Computed properties of Cu2SeI2 (Pmmm)

Cu2SeI2 was built from Cu2SBr2 (Pmmm; itself a randomly generated crystal) by replacing S by Se, then replacing Br by I.

Structure relaxed by rev-vdW-DF2 in the program VASP.

Computing times, on virtual CPUs of a shared Intel Xeon server
Method | k-points | One run
rev-vdW-DF2 (VASP) | 10×10×4 | 3.1 min on 2 CPUs
r2SCAN+D3(BJ) (VASP) | 10×10×4 | 3.4 min on 8 CPUs
One run is the wall time to compute the 5-atom cell from scratch, at fixed geometry with those k-points, plus any analysis of its bands, orbitals and charges, which differs between methods.

A machine-learned potential finds that this structure, once disturbed, distorts and gains at least 80 meV per atom. The formation energy's elemental references include the I2 molecule. The density of states is a broadened average over interpolated bands, and can be 20% or more from the value at the Fermi level itself.

{"space_group": "Pmmm (No. 47)", "abc_angstrom": [3.933, 3.969, 9.807], "angles": [90, 90, 90], "sites": [["Se", "1h", 0.5, 0.5, 0.5], ["Cu", "2r", 0, 0.5, 0.3617], ["I", "2q", 0, 0, 0.1988]]}

Property | rev-vdW-DF2
Formation energy (eV/atom) | −0.173
Volume per atom (Å³) | 30.62
Density of states at E_F (states/eV per atom) | 1.01

It has no band gap in rev-vdW-DF2, and the states at the Fermi level are mainly Cu d, I p and Se p.

At 0 K, local-orbital LDA in the program SIESTA finds almost no stiffness against one strain.